Relaxed structures: Pnma Ca2Sn(001) on R-3c Al2O3(11-23)

2 cells of Ca2Sn(001) on 2 of Al2O3(11-23), with [010] along [01-1-1]; the film is strained by +3.2% and −1.5% in the plane and −0.6% along its normal. The learned potential PET-MAD placed the film on the substrate, for up to three pairs of terminations. DFT then relaxed up to 6 Å on each side of the interface, with the rest of the substrate held and the rest of the film rigid, and the same atoms of each slab alone.

The interface (64 Al, 40 Ca, 96 O and 20 Sn atoms), relaxed in r2SCAN+rVV10:
220
Lattice="5.1145 0 0 -0.7048 15.8492 0 0 0 53.76" pbc="T T F"
Al 4.416 0.338 7.347
Al 1.506 8.262 7.347
O 2.74 0.616 7.357
O -0.17 8.541 7.357
O 3.431 3.357 7.517
O 4.097 5.739 7.542
O 0.522 11.281 7.517
O 1.187 13.664 7.542
O 1.076 3.881 7.628
O 3.28 11.805 7.628
Al 2.481 4.957 7.701
Al -0.429 12.882 7.701
Al 2.046 2.3 7.842
O 1.599 6.601 7.774
Al 4.251 10.224 7.842
O 3.804 14.526 7.774
O 0.41 1.463 7.855
O 2.614 9.388 7.855
Al 4.71 4.222 8.533
Al 1.8 12.147 8.533
Al 4.776 6.993 8.555
Al 1.866 14.917 8.555
O 2.776 4.918 9.525
O -0.134 12.842 9.525
Al 0.255 1.388 9.715
O 2.009 2.165 9.684
O 3.492 7.645 9.663
Al 2.459 9.313 9.715
O 4.213 10.089 9.684
O 0.582 15.57 9.663
O 3.901 0.231 9.788
O 0.283 5.72 9.829
O 0.991 8.155 9.788
O 2.488 13.644 9.829
Al 2.025 6.515 9.908
Al 4.23 14.44 9.908
O 4.568 3.009 10.002
O 1.658 10.933 10.002
Al 2.791 3.528 10.671
Al -0.119 11.452 10.671
Al 2.469 0.737 10.899
Al 4.674 8.662 10.899
O 0.639 1.24 11.564
O 2.844 9.165 11.564
O 1.324 4.016 11.722
Al 0.209 5.634 11.722
O 1.999 6.443 11.722
O 3.529 11.941 11.722
Al 2.414 13.559 11.722
O 4.204 14.368 11.722
O 3.206 2.07 11.956
Al -0.119 2.879 11.955
O 3.881 4.497 11.956
O 0.296 9.994 11.956
Al 2.086 10.804 11.955
O 0.971 12.421 11.956
O 4.556 7.27 12.125
O 1.647 15.195 12.125
Al 2.766 7.768 12.763
Al -0.143 15.693 12.763
Al 2.439 5.013 12.995
Al -0.471 12.938 12.995
O 0.649 5.512 13.633
O 2.853 13.436 13.633
O 4.233 0.361 13.802
Al 3.119 1.978 13.803
O 4.909 2.788 13.802
O 1.324 8.285 13.802
Al 0.209 9.903 13.803
O 1.999 10.712 13.802
O 1.676 0.841 14.037
O 3.206 6.339 14.037
Al -0.119 7.148 14.036
O 3.881 8.766 14.037
O 0.296 14.263 14.037
Al 2.086 15.073 14.036
O 2.352 3.615 14.206
O 4.556 11.539 14.206
Al 0.561 4.113 14.844
Al 2.766 12.037 14.844
Al 0.234 1.358 15.076
Al 2.439 9.283 15.076
O 3.558 1.856 15.714
O 0.649 9.781 15.714
O 4.233 4.63 15.883
Al 3.119 6.247 15.884
O -0.206 7.057 15.883
O 1.324 12.554 15.883
Al 0.209 14.172 15.884
O 1.999 14.981 15.883
O 1.001 2.683 16.117
Al 2.791 3.493 16.116
O 1.676 5.11 16.117
O 3.206 10.608 16.117
Al -0.119 11.417 16.116
O 3.881 13.035 16.117
O 2.351 7.884 16.286
O -0.558 15.808 16.286
Al 3.471 0.457 16.924
Al 0.561 8.382 16.924
Al 0.234 5.627 17.157
Al 2.439 13.552 17.157
O 3.558 6.125 17.795
O 0.649 14.05 17.795
O 2.029 0.974 17.964
Al 0.914 2.592 17.964
O 2.704 3.401 17.964
O 4.234 8.899 17.964
Al 3.119 10.516 17.964
O -0.206 11.326 17.964
O 4.59 1.456 18.203
O 1.003 6.954 18.187
Al 2.798 7.773 18.218
O 1.68 9.379 18.201
O 3.225 14.881 18.197
Al -0.109 15.692 18.226
O 0.147 4.223 18.365
O 2.366 12.149 18.364
Al 3.449 4.732 19.003
Al 0.575 12.65 19.014
Al 3.126 1.95 19.234
Al 0.225 9.891 19.242
O 1.345 2.457 19.924
O 3.583 10.387 19.937
O 2.002 5.261 20.04
Al 0.924 6.863 20.01
O 4.255 13.188 20.033
Al 3.176 14.762 20.034
O 2.687 7.689 20.079
O -0.178 15.63 20.117
O 3.877 3.285 20.247
Al 0.562 4.097 20.248
O 1.715 13.67 20.249
O 4.582 5.74 20.261
O 1.028 11.195 20.256
Al 2.819 12.039 20.269
O 3.102 0.557 20.425
O 0.148 8.494 20.431
Al 1.228 1.16 21.27
Al 3.176 6.273 21.33
Al 3.424 9.067 21.254
Al 0.348 14.207 21.357
Al 3.775 3.26 22.072
O 0.351 3.991 22.052
O 1.386 6.761 22.063
Al 1.062 11.1 22.093
O 2.703 11.937 22.076
O 3.628 14.641 22.061
Al 3.493 0.453 22.204
Al 0.536 8.379 22.229
O 4.891 1.551 22.337
O 1.994 9.438 22.256
O 3.961 7.578 22.362
O 0.277 12.729 22.431
O 1.129 15.495 22.447
O 2.471 2.047 22.47
O 2.95 4.84 22.501
O -0.331 9.96 22.639
Al 1.222 5.173 22.974
Al 3.734 13 23.003
Ca 0.887 2.254 24.314
Ca 2.877 7.246 24.392
Ca 1.504 14.801 24.678
Ca 4.635 10.13 25.019
Sn 0.217 5.425 25.328
Sn 4.174 13.191 25.557
Ca 2.73 4.441 26.755
Sn 2.532 1.319 26.912
Sn 2.311 9.156 26.939
Ca 1.751 12.193 26.93
Ca -0.135 7.216 27.827
Ca 4.308 15.255 27.79
Ca 0.047 3.123 28.913
Ca 4.48 11.115 29.077
Sn 2.355 5.322 29.746
Sn 2.002 13.247 29.746
Ca 2.571 0.614 30.077
Ca 2.219 8.539 30.077
Ca -0.228 6.039 31.436
Ca -0.58 13.963 31.436
Sn -0.012 1.334 31.768
Sn -0.365 9.259 31.768
Ca 2.447 3.498 32.498
Ca 2.095 11.422 32.498
Ca 2.274 7.457 33.75
Ca 1.921 15.381 33.75
Sn -0.188 5.295 34.483
Sn -0.54 13.219 34.483
Ca -0.05 2.079 34.813
Ca -0.403 10.003 34.813
Ca 2.396 4.578 36.176
Ca 2.044 12.502 36.176
Sn 2.534 1.357 36.504
Sn 2.181 9.282 36.504
Ca -0.279 7.119 37.239
Ca -0.631 15.044 37.239
Ca -0.106 3.16 38.489
Ca -0.458 11.085 38.489
Sn 2.355 5.322 39.221
Sn 2.002 13.247 39.221
Ca 2.571 0.614 39.551
Ca 2.219 8.539 39.551
Ca -0.228 6.039 40.911
Ca -0.58 13.963 40.911
Sn -0.012 1.334 41.243
Sn -0.365 9.259 41.243
Ca 2.46 3.463 42.002
Ca 2.107 11.388 42.002
Ca 2.281 7.443 43.202
Ca 1.928 15.368 43.202
Sn -0.204 5.317 44.009
Sn -0.557 13.241 44.009
Ca -0.051 2.183 44.271
Ca -0.404 10.107 44.271
Ca 2.389 4.421 45.749
Ca 2.037 12.346 45.749
Sn 2.546 1.279 45.85
Sn 2.194 9.204 45.85
Ca -0.32 7.488 46.422
Ca -0.673 15.412 46.422

The strained slab of Pnma Ca2Sn(001) alone (40 Ca and 20 Sn atoms), relaxed in r2SCAN+rVV10:
60
Lattice="5.1145 0 0 -0.7048 15.8492 0 0 0 35.84" pbc="T T F"
Ca 2.277 7.275 6.983
Ca 1.925 15.197 6.989
Sn 4.866 5.582 7.542
Sn -0.601 13.501 7.546
Ca -0.084 2.423 7.686
Ca -0.436 10.341 7.688
Ca 2.351 4.679 9.152
Ca 1.999 12.597 9.153
Sn 2.512 1.525 9.391
Sn 2.161 9.444 9.392
Ca 4.787 7.331 10.209
Ca 4.435 15.256 10.207
Ca 4.955 3.392 11.444
Ca 4.603 11.316 11.445
Sn 2.315 5.52 12.171
Sn 1.962 13.445 12.171
Ca 2.531 0.812 12.502
Ca 2.179 8.736 12.502
Ca -0.268 6.237 13.861
Ca -0.62 14.162 13.861
Sn -0.052 1.532 14.194
Sn -0.405 9.457 14.194
Ca 2.407 3.696 14.923
Ca 2.054 11.62 14.923
Ca 2.234 7.655 16.175
Ca 1.881 15.579 16.175
Sn -0.228 5.493 16.907
Sn -0.58 13.417 16.907
Ca -0.091 2.277 17.238
Ca -0.443 10.201 17.238
Ca 2.356 4.776 18.601
Ca 2.004 12.7 18.601
Sn 2.493 1.555 18.929
Sn 2.141 9.48 18.929
Ca -0.319 7.317 19.664
Ca -0.672 15.242 19.664
Ca -0.146 3.358 20.914
Ca -0.498 11.283 20.914
Sn 2.315 5.52 21.646
Sn 1.962 13.445 21.646
Ca 2.531 0.812 21.976
Ca 2.179 8.736 21.976
Ca -0.268 6.237 23.336
Ca -0.62 14.162 23.336
Sn -0.052 1.532 23.668
Sn -0.405 9.457 23.668
Ca 2.42 3.661 24.427
Ca 2.067 11.586 24.427
Ca 2.24 7.641 25.627
Ca 1.888 15.566 25.627
Sn -0.244 5.515 26.434
Sn -0.597 13.439 26.434
Ca -0.092 2.381 26.696
Ca -0.444 10.305 26.696
Ca 2.349 4.619 28.174
Ca 1.997 12.544 28.174
Sn 2.506 1.477 28.275
Sn 2.154 9.402 28.275
Ca 4.754 7.686 28.847
Ca 4.402 15.61 28.847
